Relaxed surfaces of LaKF4 (P-6)

Miller indices refer to the conventional cell with roughly a = 6.5 Å, c = 7.6 Å. A slab's termination, or an adsorbate's site, needn't be the most stable one. Unless it was free, the lattice is the bulk crystal's, which may come from another functional.

A (10-12) slab (48 F, 12 K and 12 La atoms), relaxed in r2SCAN with the first 26 atoms held:
72
Lattice="6.5149 0 0 0 13.5877 0 0 0 28.1632" pbc="T T F"
K 3.257 2.655 11.97
K 0 9.448 11.97
F 4.026 5.351 12.206
La 0 5.28 12.509
La 3.257 12.055 12.479
F 0.768 12.361 12.529
La 0 1.093 13.018
K 3.257 7.887 13.018
F 2.443 0.678 13.296
F 5.808 7.462 13.303
F 1.048 3.278 13.597
F 4.306 10.288 13.919
F 1.54 6.264 14.106
F 4.861 13.131 14.057
F 4.698 2.173 14.338
F 1.441 9.183 14.661
F 5.682 5.248 14.788
F 2.468 11.959 14.843
K 3.257 4.763 15.113
K 0 11.557 15.113
F 0.768 0.665 15.349
La 0 7.369 15.622
La 3.257 0.595 15.652
F 4.026 7.675 15.672
K 0 3.201 16.161
La 3.257 9.995 16.161
F 1.584 2.177 7.985
F 4.179 11.248 8.077
K 3.243 0.363 8.441
F 2.823 7.653 8.446
F 1.417 5.102 8.523
F 5.563 1.16 8.721
K 0.186 7.418 8.722
La 0.089 3.085 9.323
F 4.156 3.684 9.264
F 0.871 9.807 9.332
La 3.17 9.855 9.486
K 6.397 12.504 9.725
La 3.247 5.751 9.911
F 5.729 5.516 10.161
F 2.474 12.137 10.194
F 4.4 7.988 10.495
F 1.059 1.385 10.879
F 1.624 4.243 10.993
F 4.768 10.934 10.996
F 1.497 6.906 11.223
F 4.722 0.247 11.578
F 5.722 3.088 11.721
F 2.432 9.922 11.793
F 2.6 2.797 16.507
F 5.721 9.584 16.487
F 4.285 12.111 16.814
F 1.105 5.596 17.051
F 4.824 1.572 17.283
F 1.591 8.414 17.254
F 4.736 4.554 17.728
F 1.542 10.977 17.719
F 2.391 0.567 17.974
F 5.675 7.215 17.981
K 3.227 6.837 18.282
F 4.071 9.556 18.55
K 6.478 0.306 18.696
La 3.357 2.776 18.795
F 0.855 2.973 18.8
La 6.464 9.475 18.751
La 0.087 5.222 19.186
K 3.493 12.232 19.329
F 2.338 4.913 19.692
F 6.038 11.417 19.813
F 4.18 1.078 20.039
F 0.673 7.565 20.005
F 5.017 4.036 20.286

A (11-20) slab (48 F, 12 K and 12 La atoms), relaxed in r2SCAN with the first 28 atoms held:
72
Lattice="7.5691 0 0 0 11.2842 0 0 0 28.7684" pbc="T T F"
F 3.785 1.297 12.061
F 0 1.396 12.105
F 0 9.903 12.079
F 3.785 9.915 12.187
La 1.91 0 12.894
La 5.659 0 12.894
La 0 3.761 12.894
K 3.785 3.761 12.894
K 0 7.523 12.894
K 3.785 7.523 12.894
F 1.698 5.415 13.662
F 5.871 5.415 13.662
F 1.698 2.269 13.942
F 5.871 2.269 13.942
F 1.698 9.242 14.335
F 5.871 9.242 14.335
F 3.785 0.073 14.434
F 0 11.269 14.498
F 0 4.26 15.337
F 3.785 6.939 15.319
F 3.785 4.273 15.445
F 0 7.039 15.362
K 0 1.881 16.151
K 3.785 1.881 16.151
La 1.91 5.642 16.151
La 5.659 5.642 16.151
La 0 9.404 16.151
K 3.785 9.404 16.151
F 0.632 10.892 8.178
F 5.742 9.174 8.259
F 3.711 6.798 8.72
F 7.532 4.346 8.768
F 0.01 6.989 8.79
F 3.779 4.17 8.918
K 0.074 1.798 9.518
K 3.697 9.296 9.63
La 7.447 9.383 9.618
K 3.777 1.71 9.651
La 1.878 5.598 9.666
La 5.637 5.647 9.664
F 5.814 11.161 10.407
F 1.847 11.132 10.515
F 1.707 7.851 10.628
F 5.782 7.77 10.803
F 1.68 3.558 11.036
F 5.869 3.608 11.049
F 3.749 5.683 11.177
F 0.001 5.619 11.254
F 5.858 11.141 16.843
F 1.66 10.934 17.031
F 1.665 7.937 17.244
F 5.9 7.953 17.168
F 5.892 3.526 17.538
F 1.716 3.586 17.502
F 3.796 5.734 17.724
F 7.568 5.656 17.708
F 3.658 1.372 18.525
F 0.064 1.312 18.599
F 3.886 9.902 18.677
F 7.324 9.947 18.895
La 5.567 0.244 19.23
La 0.069 3.751 19.345
K 3.407 7.465 19.539
La 1.964 11.214 19.489
K 3.81 3.806 19.636
K 7.542 7.441 19.61
F 1.639 5.362 20.014
F 6.072 5.29 20.087
F 5.918 2.308 20.308
F 1.636 2.174 20.416
F 1.753 9.206 20.533
F 3.939 0.037 20.876

A (10-10) slab (24 F, 6 K and 6 La atoms), relaxed in r2SCAN with the first 14 atoms held:
36
Lattice="6.5149 0 0 0 7.5691 0 0 0 26.9242" pbc="T T F"
F 4.861 0 11.567
La 3.257 1.91 11.581
La 3.257 5.659 11.581
F 4.797 3.785 11.654
F 2.425 3.785 12.878
F 2.468 0 12.978
K 0 0 13.462
K 0 3.785 13.462
F 4.306 1.698 13.851
F 4.306 5.871 13.851
F 1.441 1.698 15.181
F 1.441 5.871 15.181
La 3.257 0 15.343
K 3.257 3.785 15.343
K 3.042 0 7.859
F 0.905 1.483 8.33
F 0.905 6.087 8.33
K 0.005 3.785 9.422
F 4.665 1.609 9.529
F 4.665 5.961 9.529
La 6.514 0 9.804
F 2.444 0 10.282
F 2.525 3.785 10.261
F 0.772 1.707 11.543
F 0.772 5.862 11.543
F 5.704 0 15.845
F 5.833 3.785 15.907
F 4.125 1.82 16.998
F 4.125 5.749 16.998
La 0.011 1.874 17.14
La 0.011 5.696 17.14
F 1.704 0 17.261
F 1.59 3.785 17.368
F 6.017 0 18.584
F 5.947 3.785 18.685
K 3.528 3.785 18.824

A (11-21) slab (48 F, 12 K and 12 La atoms), relaxed in r2SCAN with the first 27 atoms held:
72
Lattice="9.9868 0 0 3.6117 9.3108 0 0 0 27.2479" pbc="T T F"
F 8.062 5.608 11.728
La 5.737 1.649 11.809
F 3.265 1.961 11.844
K 3.612 4.752 11.809
F 8.563 8.613 12.101
F 10.269 1.765 12.541
F 10.87 4.968 12.462
La 12.921 8.847 12.564
F 5.359 8.848 12.656
F 5.839 3.723 13.186
K 8.605 3.613 13.306
K 6.48 6.716 13.306
F 10.959 7.485 13.283
F 7.525 1.064 13.444
F 3.458 6.73 13.804
La 2.164 1.482 14.047
F 4.658 1.515 14.053
F 3.08 3.801 14.077
F 0.2 0.225 14.72
La 11.473 5.577 14.802
F 9.002 5.889 14.836
K 9.348 8.68 14.802
F 10.688 3.23 15.093
F 6.019 5.693 15.533
F 6.62 8.895 15.454
La 5.059 3.464 15.557
F 7.484 3.465 15.648
F 13.244 8.442 7.307
F 5.071 5.305 7.915
F 6.679 3.115 7.954
La 4.313 2.996 8.27
F 2.497 1.74 8.43
K 7.831 0.69 8.584
La 3.476 6.973 8.915
F 11.134 7.283 8.942
F 2.812 4.561 9.162
F 5.131 1.141 9.44
F 8.101 7.105 9.47
F 9.536 4.836 9.613
La 7.21 4.934 9.612
F 3.76 9.043 10.146
K 10.876 2.797 10.325
F 5.209 3.634 10.306
F 5.422 6.465 10.348
K 6.506 9.019 10.299
F 7.66 2.805 10.703
F 10.936 9.203 10.994
La 10.007 6.859 11.079
F 12.506 6.867 11.103
F 11.606 7.658 16.149
F 3.075 2.169 16.212
K 4.379 7.592 16.334
F 3.321 5.086 16.371
K 8.872 1.407 16.595
F 5.603 1.344 16.718
F 10.453 5.414 17.011
F 8.757 7.707 16.976
La 7.926 5.356 17.122
F 1.324 0.575 17.742
La 3.599 0.216 17.776
F 5.876 4.154 17.779
F 6.339 7.168 18.087
K 1.461 3.336 18.22
F 8.676 3.417 18.184
La 10.651 7.458 18.474
F 8.204 0.072 18.7
F 3.737 2.147 19.025
K 6.576 2.057 19.167
F 8.891 6.082 19.188
K 4.578 5.638 19.289
F 9.026 9.032 19.317
F 12.153 6.036 19.432

A (11-20) slab (48 F, 12 K and 12 La atoms), relaxed in r2SCAN with the first 28 atoms held:
72
Lattice="7.5691 0 0 0 11.2842 0 0 0 28.8328" pbc="T T F"
F 3.785 1.297 12.061
F 0 1.396 12.105
F 0 9.903 12.079
F 3.785 9.915 12.187
La 1.91 0 12.894
La 5.659 0 12.894
La 0 3.761 12.894
K 3.785 3.761 12.894
K 0 7.523 12.894
K 3.785 7.523 12.894
F 1.698 5.415 13.662
F 5.871 5.415 13.662
F 1.698 2.269 13.942
F 5.871 2.269 13.942
F 1.698 9.242 14.335
F 5.871 9.242 14.335
F 3.785 0.073 14.434
F 0 11.269 14.498
F 0 4.26 15.337
F 3.785 6.939 15.319
F 3.785 4.273 15.445
F 0 7.039 15.362
K 0 1.881 16.151
K 3.785 1.881 16.151
La 1.91 5.642 16.151
La 5.659 5.642 16.151
La 0 9.404 16.151
K 3.785 9.404 16.151
F 1.608 9.664 8.178
F 5.961 9.664 8.178
F 3.785 6.745 8.696
F 0 4.315 8.76
F 0 6.948 8.807
F 3.785 4.116 8.94
K 3.785 9.271 9.467
K 3.785 1.626 9.633
K 0 1.869 9.619
La 0 9.326 9.634
La 1.909 5.596 9.665
La 5.661 5.596 9.665
F 1.711 11.237 10.446
F 5.858 11.237 10.446
F 1.754 7.772 10.716
F 5.815 7.772 10.716
F 1.676 3.564 11.043
F 5.893 3.564 11.043
F 3.785 5.666 11.177
F 0 5.603 11.255
F 1.709 11.042 16.969
F 5.86 11.042 16.969
F 1.699 7.896 17.228
F 5.87 7.896 17.228
F 1.69 3.58 17.522
F 5.879 3.58 17.522
F 0 5.651 17.695
F 3.785 5.67 17.703
F 3.785 1.311 18.547
F 0 1.368 18.56
F 0 9.798 18.631
F 3.785 9.784 18.891
La 0 3.788 19.326
La 1.907 0.12 19.438
La 5.662 0.12 19.438
K 3.785 7.285 19.501
K 0 7.414 19.476
K 3.785 3.765 19.562
F 1.598 5.427 20.005
F 5.971 5.427 20.005
F 1.694 2.344 20.277
F 5.875 2.344 20.277
F 3.785 0.044 20.926
F 0 11.029 20.851

A (11-22) slab (60 F, 15 K and 15 La atoms), relaxed in r2SCAN with the first 28 atoms held:
90
Lattice="9.9868 0 0 0 11.2842 0 0 0 26.8176" pbc="T T F"
F 8.209 3.6 11.322
K 0.743 1.881 11.591
La 5.737 3.761 11.591
K 5.737 7.523 11.591
F 3.51 9.242 11.575
K 0.743 9.404 11.591
La 7.184 0 12.837
La 2.164 5.642 12.814
F 9.726 5.715 12.758
F 4.69 11.269 12.807
F 6.523 5.415 13.281
F 9.148 1.297 13.429
F 4.143 4.26 13.442
F 6.34 2.269 13.493
F 4.126 7.039 13.462
F 9.066 9.915 13.524
F 1.824 11.058 13.534
F 1.641 7.911 13.747
F 6.084 9.242 13.791
F 1.385 3.6 14.044
K 3.612 1.881 14.06
K 8.605 3.761 14.06
K 8.605 7.523 14.06
La 3.612 9.404 14.06
F 7.601 0.073 15.227
La 0.039 0 15.283
F 2.565 5.627 15.275
La 5.059 5.642 15.306
F 4.14 5.704 7.437
F 8.897 11.103 7.645
F 7.946 7.45 7.776
La 1.236 0.008 8.239
La 6.241 5.819 8.157
F 8.193 4.563 8.344
F 3.242 1.26 8.41
F 3.138 9.921 8.526
F 0.903 5.622 8.619
F 6.09 11.042 8.621
F 0.455 2.005 8.908
K 7.794 1.992 8.861
K 2.781 3.787 8.937
K 2.742 7.432 8.941
F 5.687 7.924 9.026
F 0.296 9.272 8.959
F 5.578 3.717 9.141
La 7.799 9.454 9.08
La 9.413 5.566 10.298
La 4.326 11.268 10.265
F 1.905 0.036 10.439
F 6.859 5.676 10.406
F 8.477 7.837 10.722
F 8.69 11.032 10.734
F 6.306 1.393 10.943
F 4.004 5.414 10.996
F 1.323 6.96 11.014
F 6.301 9.903 10.995
F 1.271 4.241 11.068
F 3.813 2.234 11.195
F 4.412 11.074 15.705
F 2.011 1.368 15.933
F 7.031 6.951 15.88
F 6.964 4.304 16.005
F 9.705 5.503 15.961
F 4.173 7.906 15.958
F 2.003 9.881 15.974
F 9.479 2.206 16.183
F 4.06 3.546 16.193
K 6.297 1.932 16.327
K 1.447 7.441 16.5
F 9.193 9.218 16.47
La 1.498 3.757 16.583
K 6.358 9.344 16.57
La 8.01 5.653 17.735
F 5.517 5.831 17.737
F 0.318 0.007 17.775
La 3.026 0.039 17.751
F 2.576 5.317 17.959
F 9.847 4.173 18.249
F 4.842 1.293 18.289
F 2.15 2.224 18.448
F 4.567 9.792 18.388
F 9.934 7.012 18.618
F 7.501 7.974 18.631
K 3.865 7.462 18.785
La 9.471 9.28 18.832
K 4.503 3.711 18.869
F 1.838 9.343 18.908
F 7.188 3.891 18.98
K 9.118 1.985 19.178
F 8.779 10.849 20.221

A (10-11) slab (36 F, 9 K and 9 La atoms), relaxed in r2SCAN with the first 18 atoms held:
54
Lattice="6.5149 0 0 3.2575 9.4406 0 0 0 28.445" pbc="T T F"
K 6.515 6.855 12.344
F 7.283 4.194 12.423
F 7.563 9.42 12.394
F 2.468 1.862 12.709
La 3.257 4.228 12.731
F 2.551 6.55 12.753
K 6.515 1.573 13.098
F 4.698 8.625 13.461
F 4.797 5.688 13.91
F 4.306 2.702 14.424
La 3.257 0.449 14.605
F 2.425 4.956 14.891
F 7.283 7.539 14.917
F 5.7 0.15 15.006
La 3.257 7.234 14.972
K 6.515 4.607 15.359
F 1.441 1.907 15.491
F 4.861 8.774 16.101
K 6.498 0.789 7.909
F 5.759 5.202 8.041
F 2.459 0.25 8.134
F 1.152 3.125 8.178
F 3.862 7.441 8.228
K 3.219 4.775 8.38
La 6.107 7.416 8.607
F 4.716 2.466 8.952
F 7.89 8.948 9.299
F 7.573 6.046 9.882
La 6.523 3.775 10.057
La 3.222 1.21 10.418
F 0.757 1.395 10.426
F 2.484 3.547 10.497
F 5.548 8.395 10.579
F 4.774 5.375 10.771
K 3.089 8.115 10.95
F 4.842 2.716 11.557
K 3.218 3.425 16.87
F 4.296 6.012 16.891
F 4.019 0.787 16.981
F 5.819 3.132 17.19
F 8.977 7.897 17.153
La 6.51 0.816 17.367
K 6.456 7.592 17.666
F 7.807 5.299 17.781
F 1.523 2.319 18.543
F 4.362 8.756 18.877
La 3.143 6.477 19.082
F 4.035 4.155 19.23
La 6.413 4.049 19.304
F 5.663 1.767 19.515
F 5.457 6.229 19.69
F 8.131 8.059 19.691
K 3.306 0.779 19.761
F 8.182 5.088 20.451

A (11-23) slab (72 F, 18 K and 18 La atoms), relaxed in r2SCAN with the first 44 atoms held:
108
Lattice="11.2842 0 0 5.6421 12.3609 0 0 0 28.2776" pbc="T T F"
F 5.869 5.067 11.809
F 5.57 8.311 11.937
La 1.881 2.06 11.991
K 9.404 2.06 11.991
F 9.015 4.846 11.981
F 13.327 4.535 12.221
F 9.987 7.611 12.479
La 5.642 10.676 12.476
F 12.654 7.511 12.556
F 5.657 0.792 12.973
K 3.761 6.952 12.989
K 7.523 6.952 12.989
F 11.511 10.198 13.114
F 14.657 9.977 13.286
F 1.382 0.128 13.487
F 9.888 0.108 13.503
La 5.642 3.229 13.501
F 7.685 9.666 13.526
F 11.511 2.492 13.804
F 11.212 5.735 13.931
F 3.373 2.271 13.976
K 9.404 11.845 13.986
La 13.165 11.845 13.986
F 7.685 1.96 14.216
F 4.345 5.035 14.473
La 11.284 8.1 14.471
F 7.012 4.936 14.55
K 9.404 4.377 14.983
K 13.165 4.377 14.983
F 5.657 10.577 14.968
F 5.869 7.623 15.109
F 9.015 7.401 15.28
La 11.284 0.654 15.496
F 13.327 7.091 15.521
F 9.888 9.894 15.497
F 12.666 9.914 15.482
F 11.511 12.278 15.799
F 5.57 3.16 15.926
La 7.523 9.27 15.981
K 15.046 9.27 15.981
F 14.657 12.056 15.97
F 7.685 11.746 16.211
F 9.987 2.46 16.468
La 5.642 5.525 16.465
F 11.193 1.259 7.69
F 5.747 9.887 8.025
F 7.045 0.49 8.684
La 11.164 3.265 8.714
K 15.024 12.038 8.736
F 5.904 5.956 8.789
K 7.28 11.999 8.918
F 5.856 3.098 9.252
F 12.486 5.054 9.3
F 9.747 5.158 9.279
F 9.032 2.656 9.413
F 1.902 2.314 9.522
La 5.647 8.258 9.591
K 3.732 4.721 9.797
La 7.477 4.634 10.05
F 11.022 11.061 10.017
F 3.631 7.353 10.137
F 11.336 7.655 10.057
F 7.671 7.09 10.339
La 5.74 0.89 10.429
F 15.613 10.22 10.497
F 7.045 10.068 10.592
K 9.457 9.291 10.726
K 13.069 9.466 10.827
F 11.262 3.354 11.042
F 3.286 0.312 11.127
F 0.204 0.431 11.088
La 11.29 5.876 11.393
F 4.225 2.756 11.525
F 7.05 2.726 11.572
F 13.351 12.232 11.605
F 1.36 2.381 16.606
K 3.733 1.569 16.688
K 7.582 1.683 16.968
F 11.443 5.123 17.083
F 11.338 8.011 17.102
F 3.391 4.857 17.244
F 7.708 4.5 17.505
F 4.292 7.335 17.462
La 11.286 10.518 17.473
F 7.013 7.291 17.556
F 5.845 9.677 17.788
La 13.258 6.695 17.919
F 11.123 0.606 17.992
K 9.418 6.742 17.956
F 8.951 9.437 17.968
F 13.377 9.106 18.298
F 9.901 12.092 18.367
La 11.266 3.096 18.455
F 12.732 11.941 18.465
F 5.598 5.28 18.953
K 15.059 11.317 18.983
K 7.494 11.702 19.044
F 8.967 2.437 19.274
F 12.69 4.956 19.385
La 5.585 7.881 19.436
F 1.713 2.122 19.58
F 9.899 4.863 19.681
La 7.642 4.317 19.858
F 3.503 6.969 19.926
K 3.594 3.92 20.181
F 7.418 6.657 20.369
F 5.492 9.827 20.501
F 6.058 3.359 21.046

A (10-12) slab (48 F, 12 K and 12 La atoms), relaxed in r2SCAN with the first 28 atoms held:
72
Lattice="6.5149 0 0 0 13.5877 0 0 0 27.98" pbc="T T F"
K 3.257 2.655 11.738
K 0 9.448 11.738
F 4.026 5.351 11.974
La 3.257 12.055 12.247
La 0 5.28 12.277
F 0.768 12.361 12.297
La 0 1.093 12.786
K 3.257 7.887 12.786
F 2.443 0.678 13.064
F 5.808 7.462 13.071
F 1.048 3.278 13.365
F 4.306 10.288 13.687
F 4.861 13.131 13.825
F 1.54 6.264 13.874
F 4.698 2.173 14.106
F 1.441 9.183 14.429
F 5.682 5.248 14.556
F 2.468 11.959 14.611
K 3.257 4.763 14.881
K 0 11.557 14.881
F 0.768 0.665 15.117
La 3.257 0.595 15.42
La 0 7.369 15.39
F 4.026 7.675 15.44
K 0 3.201 15.929
La 3.257 9.995 15.929
F 2.551 2.776 16.214
F 5.7 9.58 16.207
F 4.251 11.322 7.846
F 6.027 1.256 8.006
F 1.461 4.754 8.166
F 2.771 7.526 8.183
K 0.179 7.438 8.498
K 3.642 0.375 8.603
F 0.923 9.83 8.918
F 4.101 3.429 9.049
La 0.009 3.13 9.16
La 3.21 9.854 9.2
K 6.509 12.405 9.499
F 5.683 5.406 9.744
La 3.242 5.723 9.696
F 2.495 12.135 9.891
F 4.451 7.907 10.111
F 1.114 1.443 10.404
F 1.614 4.226 10.701
F 4.783 10.923 10.674
F 1.479 6.867 10.822
F 4.739 0.296 11.132
F 5.725 3.084 11.385
F 2.442 9.905 11.412
F 4.291 12.178 16.422
F 0.987 5.544 16.622
F 4.798 1.573 16.967
F 1.615 8.355 17.045
F 1.468 11.046 17.139
F 4.744 4.445 17.334
F 2.342 0.56 17.622
F 5.597 7.233 17.656
F 4.082 9.699 18.193
La 3.307 2.874 18.523
F 0.846 3.008 18.541
K 6.405 0.426 18.599
La 0.026 9.601 18.557
La 0.002 5.302 18.817
K 3.276 12.11 19.143
F 2.3 5.085 19.263
K 3.041 7.613 19.302
F 5.863 11.616 19.339
F 4.046 1.167 19.76
F 0.356 7.421 19.854
F 1.823 9.911 19.856
F 4.922 4.113 19.957

A (21-33) slab (84 F, 21 K and 21 La atoms), relaxed in r2SCAN with the first 48 atoms held:
126
Lattice="9.9868 0 0 2.125 17.1054 0 0 0 27.1973" pbc="T T F"
F 3.766 1.578 11.523
F 1.205 3.592 11.592
K 0.743 1.148 11.777
F 8.209 2.888 11.759
F 3.949 4.722 11.767
F 1.286 6.245 11.882
La 4.289 10.633 11.901
F 1.864 10.713 11.856
La 5.737 3.009 12.048
F 8.465 7.198 12.086
F 6.268 9.175 12.323
F 8.648 10.342 12.33
K 5.737 6.731 12.591
F 6.252 11.922 12.744
F 6.815 16.203 12.706
La 9.309 16.213 12.738
F 3.51 8.435 12.824
K 10.73 8.592 12.863
F 3.766 12.744 13.152
F 11.191 14.759 13.22
K 10.73 12.314 13.405
F 8.209 14.054 13.387
F 3.949 15.888 13.396
F 9.148 0.305 13.511
La 2.164 4.694 13.53
F 9.726 4.774 13.485
F 6.34 1.258 13.715
La 5.737 14.175 13.677
F 4.143 3.236 13.952
F 6.523 4.402 13.959
K 3.612 0.792 14.22
F 4.69 10.263 14.335
F 4.126 5.982 14.372
La 7.184 10.274 14.367
F 1.385 2.495 14.452
K 8.605 2.653 14.491
F 1.641 6.805 14.78
F 9.066 8.819 14.849
K 8.605 6.375 15.034
F 6.084 8.115 15.016
F 1.824 9.949 15.024
F 9.148 11.472 15.14
F 9.726 15.94 15.113
La 2.164 15.86 15.158
La 3.612 8.236 15.306
F 6.34 12.424 15.344
F 4.143 14.402 15.581
F 6.523 15.568 15.588
F 11.066 16.596 7.569
F 10.835 12.634 7.968
F 4.139 5.538 8.234
La 3.372 16.77 8.243
F 5.308 15.405 8.322
F 8.012 13.643 8.541
F 3.255 0.938 8.565
F 8.304 16.571 8.604
K 5.475 12.906 8.739
F 2.473 14.725 8.796
F 8.135 4.133 8.932
La 6.248 5.462 8.937
La 9.952 14.782 8.856
K 7.832 1.534 9.093
F 0.468 1.571 9.138
F 0.875 5.24 9.331
F 8.222 6.865 9.287
K 2.728 3.384 9.444
F 8.853 10.762 9.361
F 5.508 3.317 9.632
La 11.256 11.031 9.606
F 3.155 9.601 9.797
K 2.642 7.079 9.866
F 5.786 7.514 9.998
F 10.311 8.844 10.222
F 6.08 10.671 10.194
F 3.412 12.161 10.201
La 6.496 16.572 10.184
F 4.072 16.542 10.43
La 7.858 8.935 10.485
F 10.495 13.056 10.652
F 10.807 16.236 10.674
F 8.421 15.105 10.793
La 9.378 5.038 11.001
K 7.899 12.616 10.97
F 6.291 0.781 11.078
F 6.823 5.073 11.153
F 5.699 14.319 11.198
K 2.889 14.447 11.316
K 3.568 11.871 15.822
F 1.993 0.01 16.008
F 2.561 4.353 15.957
La 5.006 4.367 16.014
F 11.326 13.628 16.018
K 8.493 13.738 16.129
F 6.847 2.769 16.305
F 9.463 0.894 16.489
K 6.197 0.375 16.564
F 4.005 2.148 16.619
F 9.707 4.009 16.68
La 10.123 9.841 16.779
F 7.645 10.065 16.808
F 7.128 5.418 16.876
F 4.329 6.473 16.948
F 4.665 9.62 16.949
La 1.52 2.279 16.973
F 1.992 8.382 17.12
K 6.544 7.859 17.588
F 2.437 15.46 17.604
La 5.108 15.504 17.613
K 1.574 6.005 17.675
F 9.276 7.886 17.703
F 2.04 11.109 17.84
F 9.599 12.06 18.003
F 6.699 13.946 18.027
K 6.024 11.568 18.054
La 7.913 3.524 18.166
La 11.568 13.304 18.364
F 3.947 13.353 18.39
F 6.804 16.725 18.44
F 5.633 3.995 18.483
F 2.019 0.47 18.628
F 2.443 3.613 18.573
F 7.154 1.539 18.939
F 9.858 2.548 18.939
K 9.356 0.063 19.332
K 4.316 1.952 19.329
F 11.045 14.646 20.042

A (12-33) slab (84 F, 21 K and 21 La atoms), relaxed in r2SCAN with the first 48 atoms held:
126
Lattice="9.9868 0 0 -2.125 17.1054 0 0 0 27.193" pbc="T T F"
F -0.839 13.427 11.504
F -0.261 6.536 11.831
F 1.824 11.935 11.828
F 1.385 15.795 11.78
K -1.382 15.957 11.772
La 2.164 6.472 11.897
F -0.921 10.803 11.983
K 3.612 14.096 12.044
F 4.126 7.948 12.336
F 6.084 10.175 12.344
F 6.523 6.315 12.392
F 1.641 8.852 12.492
La 3.612 10.374 12.587
F 4.69 0.873 12.706
La 7.184 0.893 12.734
F 4.143 5.196 12.718
K 8.605 8.513 12.858
F 9.148 2.261 13.132
F 6.34 3.233 13.056
F 1.385 4.629 13.409
K 8.605 4.791 13.401
F 1.824 0.769 13.457
La 0.039 12.412 13.525
F 7.601 12.475 13.459
F 6.941 16.742 13.612
K 3.612 2.93 13.673
F 4.398 12.255 14.02
F 2.001 13.887 13.965
F 3.959 16.115 13.973
F -0.484 14.792 14.121
La 1.487 16.313 14.215
F 2.565 6.813 14.335
F 2.018 11.135 14.347
La 5.059 6.832 14.363
K 6.48 14.452 14.487
F 4.215 9.172 14.685
F 7.023 8.201 14.761
F -0.74 10.568 15.038
K 6.48 10.73 15.03
F 7.601 1.309 15.088
F -0.301 6.708 15.085
La 0.039 1.246 15.154
F 6.941 5.576 15.24
K 1.487 8.869 15.301
F 4.398 1.089 15.649
F 2.001 2.721 15.594
F 3.959 4.948 15.601
F 9.503 3.626 15.75
F 6.693 17.079 7.614
F 3.139 1.528 8.192
F 1.983 11.69 8.172
La 1.115 0.31 8.282
F 5.783 13.459 8.273
F 0.333 2.442 8.446
K 7.628 2.202 8.546
F 6.014 0.028 8.605
K 2.953 4.039 8.565
F 0.9 16.079 8.736
F 5.504 3.695 8.765
La 4.083 11.893 8.881
F 6.027 10.683 9.247
F -1.896 15.446 9.184
F -1.271 11.789 9.337
La 5.617 15.623 9.278
F 6.818 6.096 9.375
K 0.562 13.628 9.383
F 3.519 14.106 9.437
La 9.119 6.251 9.69
F 1.147 7.489 9.737
K 0.618 10.045 9.975
F 8.384 8.326 10.127
La 4.278 0.524 10.221
F 1.116 4.939 10.189
F 3.878 5.923 10.23
K 5.696 8.253 10.246
F 3.408 9.98 10.177
F 1.829 0.691 10.422
F 8.689 0.352 10.608
F 6.277 1.956 10.724
F 8.226 4.243 10.657
F 3.712 2.858 10.871
La 5.712 4.436 10.934
La 7.262 11.983 11.034
F 4.704 12.094 11.123
F 6.311 14.295 11.143
F 4.161 16.366 11.109
K 0.77 2.748 11.332
F 0.441 12.733 15.896
K 6.294 3.32 15.951
La 1.487 5.197 15.965
F -0.131 17.07 16.032
La 2.913 12.727 16.055
F 4.886 14.162 16.34
F 2.056 15.055 16.333
F 7.576 12.823 16.567
F 7.067 16.472 16.632
F 5.494 7.313 16.728
K 4.197 16.642 16.723
La 8 7.232 16.79
F 4.859 11.518 16.948
K -0.618 14.745 16.914
F 2.571 6.945 17.078
F 1.9 10.844 17.126
F 7.377 9.542 17.249
F -0.149 8.812 17.432
La -0.696 11.094 17.446
K 3.967 9.161 17.497
F 0.298 1.625 17.606
La 3.012 1.64 17.611
F -0.117 5.88 17.582
F 4.841 2.927 17.976
F 2.138 3.885 18.011
K 4.493 5.438 18.2
F 7.175 5.606 18.239
La 5.945 13.243 18.26
F 4.488 0.127 18.448
F 3.566 13.237 18.486
F 0.277 12.848 18.572
K 9.108 3.828 18.741
F 5.383 15.589 18.908
F 7.453 11.674 19.038
F 7.806 14.625 19.024
La 7.346 16.929 18.959
F -0.318 16.977 19.05
K 1.769 14.909 19.252
F 8.747 1.564 20.094
